Relaxed surfaces of WGaSi5Mo2 (C2)

Miller indices refer to the conventional cell with roughly a = 4.7 Å, b = 8.1 Å, c = 6.5 Å, beta = 89.5°. A slab's termination, or an adsorbate's site, needn't be the most stable one. Unless it was free, the lattice is the bulk crystal's, which may come from another functional.

A (001) slab (2 Ga, 4 Mo, 10 Si and 2 W atoms), relaxed in r2SCAN with the first 9 atoms held:
18
Lattice="4.6535 0 0 -2.3173 4.0355 0 0 0 25.6296" pbc="T T F"
Si 1.195 0.596 6.077
Si 1.106 3.379 6.095
Mo 3.472 1.992 6.282
Si 0.051 1.325 8.279
Si 2.25 2.638 8.307
Mo -0.009 4.023 8.307
Si 2.292 1.302 10.486
Ga -0.012 2.635 10.486
W 2.308 3.986 10.486
Si 1.111 0.657 12.648
Mo 3.44 1.944 12.695
Si 1.157 3.255 12.671
Si 0.01 1.335 14.849
Mo -0.038 3.971 14.762
Si 2.24 2.568 14.853
W 2.28 3.962 16.841
Si 2.289 1.201 17.031
Ga -0.06 2.626 17.202

A (001) slab with H added as an adsorbate (6 Ga, 1 H, 12 Mo, 30 Si and 6 W atoms), relaxed in r2SCAN with the first 27 atoms held:
55
Lattice="-6.9708 4.0355 0 -0.0189 -8.071 0 0 0 25.6296" pbc="T T F"
Si -3.567 -4.692 6.095
Si -5.794 -3.44 6.077
Si -1.141 -3.44 6.077
Si -5.884 -0.656 6.095
Si -1.231 -0.656 6.095
Si -3.458 0.596 6.077
Mo -1.2 -6.079 6.282
Mo -3.517 -2.043 6.282
Mo -5.835 1.992 6.282
Si -2.423 -5.433 8.307
Mo -4.681 -4.048 8.307
Mo -0.028 -4.048 8.307
Si -6.939 -2.71 8.279
Si -2.285 -2.71 8.279
Si -4.74 -1.398 8.307
Si -0.087 -1.398 8.307
Mo -2.345 -0.013 8.307
Si -4.602 1.325 8.279
Ga -0.031 -5.436 10.486
W -2.365 -4.085 10.486
Si -4.698 -2.734 10.486
Si -0.044 -2.734 10.486
Ga -2.348 -1.4 10.486
W -4.682 -0.049 10.486
W -0.028 -0.049 10.486
Si -2.362 1.302 10.486
Ga -4.665 2.635 10.486
Si -5.88 -3.376 12.646
Si -1.221 -3.38 12.649
Si -3.546 0.662 12.65
Mo -1.233 -6.127 12.695
Si -3.516 -4.82 12.667
Mo -3.553 -2.097 12.693
Si -5.829 -0.787 12.672
Si -1.185 -0.781 12.672
Mo -5.866 1.949 12.695
Mo -4.71 -4.101 14.746
Si -2.44 -5.5 14.846
Mo -0.039 -4.1 14.76
Si -6.972 -2.698 14.845
Si -2.326 -2.702 14.843
Si -0.094 -1.46 14.849
Mo -2.388 -0.066 14.759
Si -4.741 -1.435 14.873
Si -4.652 1.303 14.867
W -2.398 -4.106 16.84
W -0.05 -0.069 16.844
Si -4.71 -2.853 17.018
Si -0.079 -2.834 17.015
W -4.707 -0.08 16.976
Si -2.331 1.217 17.015
Ga -0.093 -5.439 17.217
Ga -2.368 -1.402 17.209
Ga -4.712 2.627 17.192
H -4.685 -0.129 18.718

A (001) slab with H added as an adsorbate (6 Ga, 1 H, 12 Mo, 30 Si and 6 W atoms), relaxed in r2SCAN with the first 27 atoms held:
55
Lattice="-6.9708 4.0355 0 -0.0189 -8.071 0 0 0 25.6296" pbc="T T F"
Ga -0.083 -5.442 5.923
Ga -2.401 -1.406 5.923
Ga -4.718 2.629 5.923
Si -4.705 -2.829 6.097
Si -0.051 -2.829 6.097
Si -2.368 1.207 6.097
W -2.397 -4.105 6.285
W -4.714 -0.069 6.285
W -0.06 -0.069 6.285
Si -2.437 -5.498 8.275
Si -6.981 -2.7 8.28
Si -2.327 -2.7 8.28
Si -4.754 -1.463 8.275
Si -0.101 -1.463 8.275
Si -4.645 1.336 8.28
Mo -4.713 -4.098 8.362
Mo -0.06 -4.098 8.362
Mo -2.377 -0.063 8.362
Mo -1.236 -6.125 10.428
Mo -3.553 -2.09 10.428
Mo -5.87 1.946 10.428
Si -3.533 -4.812 10.459
Si -5.866 -3.384 10.486
Si -1.212 -3.384 10.486
Si -5.851 -0.776 10.459
Si -1.197 -0.776 10.459
Si -3.529 0.652 10.486
Ga -0.035 -5.449 12.642
W -2.363 -4.089 12.634
Si -4.707 -2.715 12.646
Si -0.052 -2.718 12.648
Ga -2.35 -1.413 12.638
W -0.03 -0.053 12.638
W -4.687 -0.05 12.632
Si -2.368 1.314 12.649
Ga -4.669 2.627 12.644
Si -2.425 -5.433 14.825
Mo -4.673 -4.035 14.812
Mo -0.029 -4.048 14.806
Si -4.722 -1.399 14.828
Si -0.093 -1.399 14.825
Mo -2.357 -0.026 14.813
Si -6.935 -2.709 14.85
Si -2.305 -2.707 14.858
Si -4.604 1.323 14.852
Mo -1.2 -6.083 16.85
Mo -3.517 -2.045 16.925
Mo -5.835 1.997 16.85
Si -3.578 -4.699 17.034
Si -5.8 -3.447 17.046
Si -1.141 -3.437 17.042
Si -5.881 -0.66 17.024
Si -1.229 -0.647 17.033
Si -3.445 0.605 17.053
H -3.492 -2.048 18.66
